Relaxed structures: Y2TeSe

Films of Y2TeSe with (11-20) faces were cut to different thicknesses. Each has the bulk's composition, and bare surfaces. Indices refer to the conventional cell of the ordered crystal (P63/mmc). The in-plane lattice was held at the bulk's, and all atoms relaxed.

Y2TeSe (P63/mmc), relaxed in PBEsol:
{"group": "P6_3/mmc", "cell": {"a": 4.079, "c": 14.115}, "sites": [["Se", "2a", 0, 0, 0], ["Te", "2c", "1/3", "2/3", 0.25], ["Y", "4f", "1/3", "2/3", 0.6084]]}

The (11-20) surface of Y2TeSe (P63/mmc), 4.1 Å film, relaxed in PBEsol:
16
Lattice="14.1146 0 0 0 7.0651 0 0 0 15.0395" pbc="T T F"
Te 10.586 0.15 5.876
Te 3.529 6.915 5.876
Se 0 3.533 6.383
Se 7.057 3.533 6.383
Y 1.772 1.701 7.431
Y 5.285 1.701 7.431
Y 8.829 5.364 7.431
Y 12.343 5.364 7.431
Y 8.829 1.831 7.609
Y 12.343 1.831 7.609
Y 1.772 5.234 7.609
Y 5.285 5.234 7.609
Se 0 0 8.656
Se 7.057 0 8.656
Te 3.529 3.383 9.163
Te 10.586 3.682 9.163

The (11-20) surface of Y2TeSe (P63/mmc), 6.1 Å film, relaxed in PBEsol:
24
Lattice="14.1146 0 0 0 7.0651 0 0 0 17.0791" pbc="T T F"
Te 10.586 1.004 6.299
Te 3.529 6.061 6.299
Se 0 3.533 6.45
Se 7.057 3.533 6.45
Y 1.532 1.249 6.73
Y 5.526 1.249 6.73
Y 8.589 5.816 6.73
Y 12.583 5.816 6.73
Se 0 0 8.54
Se 7.057 0 8.54
Y 8.651 2.224 8.54
Y 12.52 2.224 8.54
Te 3.529 2.469 8.54
Te 10.586 4.596 8.54
Y 1.594 4.841 8.54
Y 5.463 4.841 8.54
Y 1.532 1.249 10.349
Y 5.526 1.249 10.349
Y 8.589 5.816 10.349
Y 12.583 5.816 10.349
Se 0 3.533 10.629
Se 7.057 3.533 10.629
Te 10.586 1.004 10.78
Te 3.529 6.061 10.78

The (11-20) surface of Y2TeSe (P63/mmc), 8.2 Å film, relaxed in PBEsol:
32
Lattice="14.1146 0 0 0 7.0651 0 0 0 19.1186" pbc="T T F"
Te 10.586 0.972 6.269
Te 3.529 6.093 6.269
Se 0 3.533 6.351
Se 7.057 3.533 6.351
Y 1.499 1.213 6.819
Y 5.558 1.213 6.819
Y 8.557 5.852 6.819
Y 12.615 5.852 6.819
Y 8.635 2.294 8.421
Y 12.536 2.294 8.421
Y 1.578 4.771 8.421
Y 5.479 4.771 8.421
Te 3.529 2.421 8.611
Te 10.586 4.644 8.611
Se 0 0 8.733
Se 7.057 0 8.733
Se 0 3.533 10.385
Se 7.057 3.533 10.385
Te 10.586 1.112 10.507
Te 3.529 5.953 10.507
Y 1.578 1.239 10.698
Y 5.479 1.239 10.698
Y 8.635 5.826 10.698
Y 12.536 5.826 10.698
Y 8.557 2.319 12.3
Y 12.615 2.319 12.3
Y 1.499 4.746 12.3
Y 5.558 4.746 12.3
Se 0 0 12.767
Se 7.057 0 12.767
Te 3.529 2.561 12.85
Te 10.586 4.504 12.85

The (11-20) surface of Y2TeSe (P63/mmc), 10.2 Å film, relaxed in PBEsol:
40
Lattice="14.1146 0 0 0 7.0651 0 0 0 21.1582" pbc="T T F"
Te 10.586 1.004 6.309
Te 3.529 6.061 6.309
Se 0 3.533 6.4
Se 7.057 3.533 6.4
Y 1.541 1.242 6.781
Y 5.517 1.242 6.781
Y 8.598 5.823 6.781
Y 12.574 5.823 6.781
Y 8.633 2.265 8.433
Y 12.539 2.265 8.433
Y 1.575 4.8 8.433
Y 5.482 4.8 8.433
Se 0 0 8.612
Se 7.057 0 8.612
Te 3.529 2.443 8.589
Te 10.586 4.622 8.589
Y 1.539 1.183 10.579
Y 5.518 1.183 10.579
Te 10.586 1.156 10.579
Se 0 3.533 10.579
Se 7.057 3.533 10.579
Te 3.529 5.909 10.579
Y 8.597 5.882 10.579
Y 12.575 5.882 10.579
Se 0 0 12.546
Se 7.057 0 12.546
Te 3.529 2.443 12.569
Te 10.586 4.622 12.569
Y 8.633 2.265 12.725
Y 12.539 2.265 12.725
Y 1.575 4.8 12.725
Y 5.482 4.8 12.725
Y 1.541 1.242 14.377
Y 5.517 1.242 14.377
Y 8.598 5.823 14.377
Y 12.574 5.823 14.377
Te 10.586 1.004 14.849
Se 0 3.533 14.758
Se 7.057 3.533 14.758
Te 3.529 6.061 14.849
